Relaxed structures from a DFT study of Sn on Al's site at the 1/2⟨110⟩ edge dislocation in Al (Fm-3m)

They can include metastable forms and reference structures, such as a clean host or a free molecule. Learned potentials proposed many of the starting structures, and made any amorphous part.

The defect in the dipole's cell (Al743Sn), relaxed in PBEsol with the first 504 atoms held:
744
Lattice="44.2214 0 0 0.0733 27.8419 2.4589 0 0 9.8355" pbc="T T T"
Al 5.705 1.381 0.748
Al 17.616 1.38 0.744
Al 8.663 1.494 0.717
Al 11.652 1.538 0.703
Al 14.649 1.497 0.713
Al 41.128 0.952 0.814
Al 44.054 1.094 0.795
Al 2.763 1.239 0.775
Al 20.571 1.227 0.774
Al 29.549 7.71 0.784
Al 32.38 7.662 0.786
Al 35.214 7.672 0.785
Al 38.047 7.735 0.78
Al 26.724 7.805 0.781
Al 40.875 7.838 0.775
Al 23.913 7.932 0.781
Al 43.688 7.966 0.775
Al 2.254 8.104 0.787
Al 21.132 8.079 0.795
Al 18.395 8.247 0.841
Al 4.997 8.258 0.827
Al 7.69 8.405 0.917
Al 15.707 8.394 0.939
Al 10.361 8.413 1.019
Al 13.035 8.398 1.031
Al 7.086 3.719 1.524
Al 16.238 3.718 1.517
Al 10.112 3.793 1.476
Al 13.195 3.79 1.47
Al 39.597 3.172 1.621
Al 42.499 3.298 1.605
Al 1.188 3.435 1.587
Al 22.164 3.411 1.589
Al 4.118 3.578 1.564
Al 19.221 3.568 1.561
Al 30.992 10.008 1.591
Al 33.796 9.988 1.591
Al 36.602 10.023 1.591
Al 28.193 10.083 1.593
Al 39.405 10.11 1.591
Al 25.406 10.202 1.598
Al 42.198 10.234 1.595
Al 0.751 10.38 1.605
Al 22.637 10.352 1.61
Al 3.505 10.539 1.625
Al 19.889 10.521 1.634
Al 41.995 17.297 1.618
Al 0.529 17.454 1.637
Al 3.306 17.599 1.646
Al 20.097 17.596 1.641
Al 6.101 17.719 1.649
Al 17.312 17.719 1.646
Al 8.904 17.8 1.65
Al 11.71 17.828 1.65
Al 14.514 17.8 1.649
Al 6.241 10.697 1.658
Al 17.155 10.689 1.668
Al 8.977 10.79 1.696
Al 11.7 10.8 1.716
Al 14.421 10.78 1.704
Al 11.655 6.036 2.095
Al 8.524 6.027 2.199
Al 14.783 6.018 2.173
Al 5.454 5.922 2.335
Al 17.883 5.912 2.322
Al 32.364 5.342 2.441
Al 29.497 5.393 2.436
Al 35.23 5.352 2.439
Al 38.097 5.42 2.431
Al 26.625 5.492 2.425
Al 40.967 5.527 2.42
Al 23.745 5.62 2.411
Al 43.842 5.652 2.407
Al 2.512 5.784 2.388
Al 20.845 5.761 2.386
Al 37.968 12.394 2.403
Al 40.745 12.508 2.413
Al 43.51 12.657 2.426
Al 2.047 12.819 2.445
Al 21.346 12.799 2.448
Al 1.468 26.739 2.443
Al 4.394 26.88 2.424
Al 19.069 26.879 2.423
Al 7.321 27.003 2.404
Al 16.133 27.007 2.401
Al 4.802 12.976 2.467
Al 18.598 12.964 2.473
Al 7.563 13.094 2.491
Al 10.326 13.146 2.512
Al 13.083 13.143 2.515
Al 15.841 13.085 2.497
Al 43.249 19.729 2.456
Al 1.818 19.867 2.466
Al 4.633 19.992 2.464
Al 18.784 19.995 2.46
Al 7.463 20.091 2.46
Al 10.297 20.148 2.455
Al 13.13 20.15 2.454
Al 15.961 20.096 2.456
Al 42.76 26.595 2.463
Al 1.297 1.166 3.244
Al 4.233 1.311 3.221
Al 19.095 1.305 3.219
Al 7.181 1.444 3.191
Al 16.135 1.446 3.186
Al 10.153 1.526 3.166
Al 13.155 1.528 3.164
Al 30.964 7.679 3.245
Al 33.797 7.66 3.245
Al 36.631 7.697 3.241
Al 28.135 7.753 3.241
Al 39.463 7.782 3.236
Al 25.316 7.866 3.239
Al 42.284 7.9 3.233
Al 0.865 8.034 3.237
Al 22.517 8.003 3.244
Al 42.077 14.936 3.246
Al 42.591 1.023 3.263
Al 3.632 8.179 3.261
Al 19.757 8.16 3.271
Al 6.349 8.34 3.325
Al 17.047 8.333 3.343
Al 0.611 15.098 3.266
Al 20.027 15.244 3.281
Al 3.373 15.255 3.282
Al 6.145 15.385 3.292
Al 17.263 15.379 3.293
Al 8.927 15.467 3.3
Al 11.709 15.494 3.305
Al 14.488 15.464 3.302
Al 0.233 22.114 3.297
Al 3.112 22.243 3.283
Al 5.983 22.359 3.272
Al 8.851 22.444 3.263
Al 14.583 22.448 3.261
Al 17.453 22.364 3.269
Al 11.717 22.477 3.258
Al 9.027 8.428 3.433
Al 11.697 8.394 3.499
Al 14.37 8.41 3.452
Al 11.652 3.796 3.923
Al 2.65 3.506 4.036
Al 20.697 3.488 4.035
Al 17.735 3.647 4
Al 5.596 3.651 4.005
Al 8.59 3.769 3.958
Al 14.726 3.768 3.95
Al 32.394 9.991 4.05
Al 35.199 9.999 4.049
Al 38.005 10.061 4.05
Al 38.147 3.118 4.088
Al 41.047 3.233 4.072
Al 23.627 3.337 4.059
Al 43.952 3.366 4.055
Al 29.592 10.04 4.051
Al 26.798 10.138 4.054
Al 40.803 10.168 4.051
Al 24.019 10.274 4.062
Al 43.587 10.305 4.057
Al 21.261 10.434 4.079
Al 2.13 10.458 4.072
Al 4.874 10.62 4.099
Al 18.521 10.609 4.109
Al 15.787 10.747 4.146
Al 7.609 10.757 4.136
Al 43.371 17.377 4.088
Al 1.915 17.529 4.102
Al 4.702 17.663 4.107
Al 18.706 17.662 4.103
Al 7.502 17.765 4.108
Al 10.307 17.821 4.109
Al 13.113 17.821 4.108
Al 15.914 17.766 4.107
Al 42.873 24.327 4.119
Al 1.567 24.467 4.101
Al 4.472 24.598 4.084
Al 18.979 24.6 4.082
Al 7.372 24.71 4.068
Al 16.072 24.715 4.065
Al 10.271 24.779 4.057
Al 13.17 24.782 4.056
Al 10.341 10.801 4.169
Al 13.059 10.794 4.173
Al 10.096 6.039 4.586
Al 13.213 6.032 4.57
Al 6.968 5.985 4.738
Al 16.353 5.978 4.715
Al 19.376 5.836 4.822
Al 3.973 5.853 4.828
Al 11.724 27.094 4.846
Al 33.797 5.339 4.899
Al 28.062 5.438 4.89
Al 30.931 5.361 4.898
Al 36.663 5.38 4.894
Al 39.532 5.47 4.885
Al 25.187 5.554 4.878
Al 42.403 5.588 4.873
Al 1.063 5.718 4.858
Al 22.299 5.689 4.859
Al 39.358 12.445 4.867
Al 42.129 12.58 4.878
Al 0.669 12.738 4.894
Al 22.72 12.714 4.894
Al 3.424 12.899 4.914
Al 19.973 12.884 4.919
Al 6.181 13.042 4.938
Al 17.221 13.032 4.944
Al 0.419 19.799 4.922
Al 3.223 19.931 4.925
Al 6.047 20.046 4.921
Al 17.374 20.05 4.917
Al 8.88 20.126 4.916
Al 14.546 20.129 4.914
Al 11.713 20.156 4.913
Al 41.292 26.522 4.933
Al 44.226 26.667 4.911
Al 2.931 26.811 4.892
Al 20.538 26.804 4.893
Al 5.857 26.946 4.872
Al 17.601 26.947 4.871
Al 8.787 27.05 4.854
Al 14.664 27.054 4.852
Al 8.945 13.128 4.961
Al 14.462 13.121 4.967
Al 11.705 13.151 4.976
Al 8.663 1.494 5.635
Al 11.652 1.538 5.621
Al 14.649 1.497 5.631
Al 41.128 0.952 5.732
Al 44.054 1.094 5.713
Al 2.763 1.239 5.692
Al 20.571 1.227 5.692
Al 5.705 1.381 5.666
Al 17.616 1.38 5.662
Al 29.549 7.71 5.702
Al 32.38 7.662 5.704
Al 35.214 7.672 5.702
Al 38.047 7.735 5.698
Al 26.724 7.805 5.698
Al 40.875 7.838 5.693
Al 23.913 7.932 5.698
Al 43.688 7.966 5.693
Al 2.254 8.104 5.704
Al 21.132 8.079 5.712
Al 4.997 8.258 5.745
Al 40.7 14.858 5.694
Al 43.454 15.017 5.716
Al 1.99 15.178 5.734
Al 21.405 15.164 5.73
Al 4.758 15.325 5.746
Al 18.647 15.317 5.747
Al 1.674 22.179 5.749
Al 4.548 22.304 5.736
Al 18.89 22.308 5.734
Al 7.418 22.407 5.726
Al 16.018 22.412 5.723
Al 10.284 22.468 5.719
Al 13.15 22.47 5.718
Al 18.395 8.247 5.759
Al 7.69 8.405 5.835
Al 7.536 15.433 5.756
Al 15.876 15.428 5.757
Al 10.318 15.488 5.762
Al 13.099 15.486 5.763
Al 43.008 22.048 5.767
Al 10.361 8.413 5.937
Al 13.035 8.397 5.948
Al 15.707 8.394 5.856
Al 7.086 3.719 6.442
Al 16.238 3.718 6.435
Al 10.112 3.792 6.393
Al 13.195 3.789 6.388
Al 39.597 3.172 6.539
Al 42.499 3.298 6.522
Al 1.188 3.435 6.505
Al 22.164 3.411 6.507
Al 4.118 3.578 6.481
Al 19.221 3.568 6.479
Al 30.992 10.008 6.509
Al 33.796 9.988 6.508
Al 36.602 10.023 6.508
Al 28.193 10.083 6.511
Al 39.405 10.11 6.509
Al 25.406 10.202 6.516
Al 42.198 10.234 6.512
Al 0.751 10.38 6.522
Al 22.637 10.352 6.528
Al 3.505 10.539 6.543
Al 41.995 17.297 6.536
Al 5.922 24.658 6.534
Al 17.525 24.662 6.532
Al 8.822 24.752 6.52
Al 11.72 24.79 6.514
Al 14.621 24.756 6.518
Al 19.889 10.521 6.552
Al 6.241 10.697 6.576
Al 17.155 10.689 6.586
Al 8.977 10.79 6.614
Al 11.7 10.8 6.634
Al 14.421 10.78 6.622
Al 0.529 17.454 6.555
Al 3.306 17.599 6.564
Al 20.097 17.596 6.559
Al 6.101 17.719 6.567
Al 17.312 17.719 6.564
Al 8.904 17.8 6.567
Al 11.71 17.828 6.567
Al 14.514 17.8 6.566
Al 0.112 24.398 6.568
Al 3.02 24.534 6.551
Al 11.655 6.036 7.013
Al 8.525 6.027 7.116
Al 14.782 6.018 7.09
Al 17.883 5.912 7.24
Al 38.097 5.42 7.349
Al 26.625 5.492 7.343
Al 40.967 5.527 7.338
Al 23.745 5.62 7.328
Al 43.842 5.652 7.325
Al 2.512 5.784 7.306
Al 20.845 5.761 7.304
Al 5.454 5.922 7.253
Al 37.968 12.394 7.321
Al 40.745 12.508 7.331
Al 43.51 12.657 7.344
Al 4.394 26.88 7.342
Al 19.069 26.879 7.341
Al 7.321 27.003 7.321
Al 16.133 27.007 7.319
Al 10.255 27.081 7.307
Al 13.195 27.084 7.307
Al 32.364 5.342 7.358
Al 29.497 5.393 7.354
Al 35.23 5.352 7.356
Al 2.047 12.819 7.362
Al 21.346 12.799 7.365
Al 4.802 12.976 7.385
Al 18.598 12.964 7.391
Al 7.563 13.094 7.408
Al 10.326 13.146 7.43
Al 13.083 13.143 7.433
Al 15.841 13.085 7.415
Al 43.249 19.729 7.374
Al 1.818 19.867 7.383
Al 4.633 19.992 7.382
Al 18.784 19.995 7.377
Al 7.463 20.091 7.377
Al 10.297 20.148 7.373
Al 13.13 20.15 7.372
Al 15.961 20.096 7.374
Al 42.76 26.595 7.38
Al 1.468 26.739 7.361
Al 4.233 1.311 8.139
Al 19.095 1.305 8.136
Al 7.181 1.444 8.108
Al 16.135 1.446 8.104
Al 10.153 1.526 8.083
Al 13.154 1.528 8.081
Al 42.591 1.023 8.18
Al 1.297 1.166 8.161
Al 30.964 7.68 8.162
Al 33.797 7.66 8.162
Al 36.631 7.697 8.159
Al 28.135 7.753 8.158
Al 39.463 7.782 8.153
Al 25.316 7.866 8.156
Al 42.284 7.9 8.15
Al 0.865 8.034 8.155
Al 22.518 8.003 8.161
Al 3.632 8.179 8.178
Al 19.757 8.159 8.188
Al 6.349 8.34 8.242
Al 42.077 14.936 8.164
Al 0.611 15.098 8.184
Al 20.027 15.244 8.198
Al 3.373 15.255 8.199
Al 6.145 15.385 8.21
Al 17.263 15.379 8.211
Al 8.927 15.467 8.218
Al 11.709 15.494 8.223
Al 14.488 15.464 8.22
Al 0.233 22.114 8.215
Al 3.112 22.243 8.201
Al 5.983 22.359 8.19
Al 8.851 22.444 8.18
Al 14.583 22.448 8.178
Al 17.453 22.364 8.187
Al 11.717 22.477 8.176
Al 17.047 8.334 8.26
Al 9.026 8.428 8.35
Al 11.697 8.394 8.416
Al 14.37 8.41 8.369
Al 11.652 3.796 8.841
Al 17.735 3.647 8.917
Al 5.597 3.651 8.922
Al 8.59 3.769 8.875
Al 14.726 3.768 8.867
Al 38.147 3.118 9.005
Al 41.047 3.233 8.989
Al 23.627 3.337 8.976
Al 43.952 3.366 8.972
Al 2.649 3.506 8.953
Al 20.697 3.488 8.953
Al 29.592 10.04 8.968
Al 32.394 9.991 8.967
Al 35.199 9.999 8.967
Al 26.798 10.138 8.971
Al 38.005 10.061 8.967
Al 40.803 10.168 8.969
Al 24.019 10.274 8.979
Al 43.587 10.305 8.975
Al 21.261 10.434 8.996
Al 2.13 10.458 8.99
Al 4.874 10.62 9.017
Al 18.522 10.609 9.026
Al 43.371 17.377 9.005
Al 1.915 17.529 9.019
Al 4.702 17.663 9.024
Al 18.706 17.662 9.021
Al 7.502 17.765 9.025
Al 10.307 17.821 9.026
Al 13.113 17.821 9.025
Al 15.914 17.766 9.024
Al 42.874 24.327 9.037
Al 1.567 24.467 9.018
Al 4.472 24.598 9.001
Al 18.979 24.6 8.999
Al 7.372 24.71 8.985
Al 16.072 24.715 8.983
Al 10.271 24.779 8.975
Al 13.17 24.782 8.974
Al 15.787 10.747 9.063
Al 7.609 10.757 9.053
Al 10.341 10.801 9.086
Al 13.059 10.794 9.09
Al 10.095 6.039 9.503
Al 13.213 6.032 9.488
Al 16.352 5.978 9.631
Al 19.376 5.836 9.739
Al 3.973 5.853 9.745
Al 6.968 5.985 9.654
Al 33.797 5.339 9.816
Al 28.062 5.438 9.807
Al 30.931 5.361 9.815
Al 36.663 5.38 9.811
Al 39.532 5.47 9.802
Al 25.187 5.554 9.795
Al 42.403 5.588 9.79
Al 1.063 5.718 9.775
Al 22.299 5.689 9.777
Al 39.358 12.445 9.784
Al 42.129 12.58 9.795
Al 0.669 12.738 9.811
Al 22.72 12.714 9.812
Al 3.424 12.899 9.832
Al 19.973 12.884 9.837
Al 0.419 19.799 9.839
Al 3.223 19.932 9.842
Al 6.047 20.046 9.838
Al 17.374 20.05 9.834
Al 8.88 20.126 9.833
Al 14.546 20.129 9.831
Al 11.713 20.156 9.83
Al 44.226 26.667 9.828
Al 2.931 26.811 9.81
Al 20.538 26.804 9.81
Al 5.857 26.946 9.79
Al 17.601 26.948 9.788
Al 8.787 27.05 9.771
Al 11.724 27.094 9.764
Al 14.664 27.054 9.77
Al 6.181 13.042 9.855
Al 17.221 13.032 9.861
Al 8.945 13.128 9.878
Al 14.462 13.122 9.884
Al 11.705 13.151 9.893
Al 41.292 26.522 9.85
Al 40.7 14.858 10.611
Al 43.454 15.017 10.633
Al 21.405 15.164 10.648
Al 7.418 22.407 10.643
Al 16.018 22.412 10.64
Al 10.284 22.468 10.636
Al 13.15 22.47 10.635
Al 1.99 15.178 10.651
Al 4.758 15.325 10.664
Al 18.647 15.317 10.664
Al 7.536 15.433 10.673
Al 15.876 15.428 10.674
Al 10.318 15.488 10.68
Al 13.099 15.486 10.681
Al 43.008 22.048 10.684
Al 1.674 22.179 10.666
Al 4.548 22.304 10.654
Al 18.89 22.308 10.651
Al 17.525 24.662 11.449
Al 8.822 24.751 11.437
Al 11.72 24.79 11.431
Al 14.621 24.756 11.435
Al 0.112 24.398 11.485
Al 3.02 24.534 11.468
Al 5.922 24.658 11.452
Al 10.255 27.081 12.225
Al 13.195 27.084 12.224
Al 32.332 0.717 0.836
Al 29.401 0.785 0.824
Al 35.283 0.757 0.844
Al 38.21 0.836 0.832
Al 26.449 0.93 0.813
Al 23.513 1.074 0.796
Al 31.071 16.987 1.544
Al 33.794 16.987 1.536
Al 30.9 3.049 1.632
Al 33.797 3.025 1.637
Al 28 3.137 1.621
Al 36.7 3.081 1.634
Al 25.085 3.27 1.608
Al 36.522 17.022 1.562
Al 28.33 17.084 1.576
Al 39.255 17.14 1.593
Al 25.605 17.275 1.609
Al 22.86 17.442 1.63
Al 32.457 19.375 2.245
Al 29.77 19.333 2.337
Al 35.122 19.36 2.271
Al 32.404 12.318 2.398
Al 35.187 12.328 2.399
Al 29.624 12.37 2.403
Al 26.852 12.478 2.412
Al 24.094 12.63 2.426
Al 37.791 19.427 2.36
Al 27.101 19.555 2.405
Al 40.494 19.579 2.428
Al 24.364 19.716 2.446
Al 22.002 26.731 2.443
Al 21.589 19.863 2.46
Al 30.894 26.271 2.498
Al 33.933 26.303 2.531
Al 27.883 26.443 2.491
Al 36.891 26.352 2.512
Al 39.831 26.459 2.486
Al 24.941 26.581 2.462
Al 22.043 1.15 3.244
Al 31.036 14.67 3.2
Al 33.796 14.652 3.192
Al 36.56 14.688 3.206
Al 28.275 14.76 3.219
Al 39.322 14.789 3.226
Al 25.523 14.908 3.239
Al 30.867 0.744 3.285
Al 33.801 0.719 3.297
Al 27.93 0.848 3.275
Al 36.746 0.788 3.298
Al 39.671 0.892 3.282
Al 24.983 0.999 3.264
Al 22.778 15.08 3.262
Al 26.095 21.965 3.325
Al 41.564 21.978 3.321
Al 23.197 22.109 3.296
Al 20.321 22.245 3.281
Al 38.616 21.849 3.385
Al 29.074 21.801 3.477
Al 35.575 21.765 3.521
Al 32.489 21.765 3.646
Al 29.704 17.038 4.027
Al 32.431 17.002 3.996
Al 35.157 16.994 4.006
Al 37.889 17.071 4.037
Al 32.349 3.026 4.096
Al 35.246 3.043 4.095
Al 29.451 3.085 4.087
Al 26.545 3.198 4.073
Al 26.97 17.183 4.052
Al 40.623 17.217 4.066
Al 24.235 17.359 4.079
Al 21.481 17.521 4.096
Al 39.948 24.188 4.144
Al 24.805 24.318 4.12
Al 21.885 24.462 4.099
Al 30.817 23.983 4.159
Al 33.999 24.025 4.226
Al 36.992 24.074 4.186
Al 27.748 24.162 4.152
Al 31.118 19.416 4.71
Al 33.792 19.375 4.701
Al 28.439 19.447 4.838
Al 36.456 19.374 4.774
Al 31.014 12.337 4.859
Al 33.796 12.316 4.856
Al 28.236 12.418 4.865
Al 36.579 12.353 4.86
Al 25.471 12.551 4.877
Al 39.138 19.501 4.859
Al 25.736 19.635 4.89
Al 41.866 19.654 4.905
Al 22.981 19.792 4.915
Al 20.189 19.931 4.919
Al 29.4 26.338 4.938
Al 26.418 26.503 4.935
Al 23.473 26.655 4.911
Al 32.394 26.257 4.956
Al 35.41 26.315 4.986
Al 38.361 26.399 4.959
Al 32.416 14.655 5.65
Al 29.398 0.788 5.742
Al 26.458 0.921 5.727
Al 23.514 1.073 5.714
Al 29.655 14.706 5.668
Al 35.177 14.662 5.656
Al 37.941 14.732 5.675
Al 26.897 14.83 5.686
Al 24.151 14.994 5.71
Al 21.758 22.178 5.746
Al 32.334 0.718 5.756
Al 35.273 0.745 5.757
Al 38.208 0.835 5.75
Al 27.561 21.883 5.817
Al 40.1 21.912 5.803
Al 24.644 22.038 5.765
Al 37.098 21.799 5.909
Al 30.774 21.791 6.006
Al 34.039 21.764 6.027
Al 27.999 3.138 6.539
Al 25.087 3.267 6.524
Al 31.07 17.017 6.46
Al 33.793 16.991 6.455
Al 36.521 17.023 6.48
Al 28.336 17.103 6.499
Al 39.255 17.14 6.511
Al 25.606 17.273 6.526
Al 22.861 17.441 6.548
Al 20.431 24.534 6.549
Al 30.9 3.046 6.552
Al 33.798 3.026 6.555
Al 36.698 3.077 6.55
Al 32.404 24 6.626
Al 29.273 24.075 6.591
Al 38.474 24.124 6.621
Al 26.28 24.241 6.595
Al 41.416 24.258 6.59
Al 23.344 24.39 6.567
Al 35.492 24.042 6.671
Al 32.449 19.398 7.141
Al 29.788 19.407 7.232
Al 35.118 19.364 7.188
Al 32.405 12.318 7.314
Al 35.189 12.325 7.316
Al 29.623 12.369 7.32
Al 26.851 12.477 7.328
Al 24.093 12.63 7.343
Al 37.79 19.427 7.279
Al 27.097 19.547 7.325
Al 40.494 19.579 7.345
Al 24.363 19.716 7.364
Al 21.589 19.864 7.377
Al 30.895 26.304 7.396
Al 33.896 26.274 7.434
Al 36.888 26.349 7.433
Al 27.913 26.418 7.396
Al 39.829 26.458 7.404
Al 24.945 26.578 7.382
Al 22.005 26.73 7.361
Al 33.8 14.644 8.108
Al 31.036 14.666 8.111
Al 36.56 14.69 8.124
Al 28.272 14.754 8.133
Al 39.321 14.79 8.144
Al 30.866 0.736 8.211
Al 33.804 0.722 8.215
Al 36.744 0.786 8.212
Al 27.928 0.852 8.193
Al 39.671 0.891 8.2
Al 24.984 0.998 8.178
Al 22.043 1.15 8.162
Al 25.523 14.909 8.156
Al 22.778 15.079 8.18
Al 26.088 21.963 8.239
Al 41.564 21.978 8.238
Al 23.196 22.11 8.214
Al 20.321 22.244 8.198
Al 29.035 21.821 8.277
Al 38.615 21.85 8.304
Al 32.501 21.787 8.427
Al 35.557 21.772 8.438
Al 29.697 17.017 8.931
Al 32.441 16.969 8.906
Al 35.155 17.001 8.924
Al 32.349 3.027 9.013
Al 35.247 3.045 9.012
Al 29.451 3.085 9.004
Al 26.544 3.2 8.99
Al 37.888 17.073 8.954
Al 26.97 17.185 8.971
Al 40.623 17.218 8.984
Al 24.235 17.359 8.998
Al 21.481 17.521 9.013
Al 30.823 24.054 9.009
Al 24.81 24.316 9.037
Al 21.886 24.463 9.016
Al 33.954 24.024 9.133
Al 36.985 24.071 9.102
Al 27.774 24.162 9.06
Al 39.948 24.189 9.061
Al 31.127 19.287 9.626
Al 33.779 19.396 9.613
Al 36.449 19.379 9.691
Al 28.449 19.453 9.742
Al 31.014 12.336 9.775
Al 33.798 12.314 9.774
Al 28.235 12.416 9.783
Al 36.58 12.352 9.778
Al 25.47 12.549 9.794
Al 39.135 19.502 9.776
Al 25.736 19.633 9.807
Al 41.865 19.654 9.823
Al 22.981 19.792 9.832
Al 20.188 19.931 9.837
Al 26.425 26.5 9.846
Al 23.473 26.654 9.829
Al 29.401 26.346 9.866
Al 32.391 26.262 9.89
Al 35.4 26.308 9.894
Al 38.361 26.398 9.877
Al 32.417 14.645 10.568
Al 29.655 14.698 10.584
Al 35.178 14.661 10.574
Al 37.942 14.732 10.592
Al 26.895 14.825 10.603
Al 24.151 14.995 10.628
Al 27.538 21.884 10.724
Al 40.101 21.912 10.721
Al 24.64 22.038 10.683
Al 21.756 22.178 10.664
Al 37.1 21.799 10.821
Sn 30.784 21.819 10.874
Al 34.054 21.764 10.958
Al 38.475 24.124 11.538
Al 26.266 24.244 11.508
Al 41.417 24.258 11.507
Al 23.341 24.39 11.484
Al 20.429 24.534 11.467
Al 32.505 24.048 11.626
Al 35.505 24.045 11.581
Al 29.191 24.126 11.559
